Relaxed crystal structures

HoTiO3Cl (C2/m), relaxed in r2SCAN:
{"group": "C2/m", "cell": {"a": 9.76, "b": 3.873, "c": 9.759, "beta": 106.72}, "sites": [["Ho", "4i", 0.2227, 0, 0.2042], ["Ti", "4i", 0.3815, 0, 0.5708], ["O", "4i", 0.1685, 0, 0.4343], ["O", "4i", 0.3496, 0, 0.7498], ["O", "4i", 0.4221, 0, 0.375], ["Cl", "4i", 0.1132, 0, 0.9045]]}

CdTi(BO3)2 (R-3), relaxed in r2SCAN:
{"group": "R-3", "cell": {"a": 4.791, "c": 15.239}, "sites": [["Cd", "3a", 0, 0, 0], ["Ti", "3b", 0, 0, 0.5], ["B", "6c", 0, 0, 0.2409], ["O", "18f", 0.0281, 0.4024, 0.9086]]}

HgTi(BO3)2 (R-3), relaxed in r2SCAN:
{"group": "R-3", "cell": {"a": 4.838, "c": 15.439}, "sites": [["Hg", "3a", 0, 0, 0], ["Ti", "3b", 0, 0, 0.5], ["B", "6c", 0, 0, 0.2397], ["O", "18f", 0.028, 0.4104, 0.9072]]}
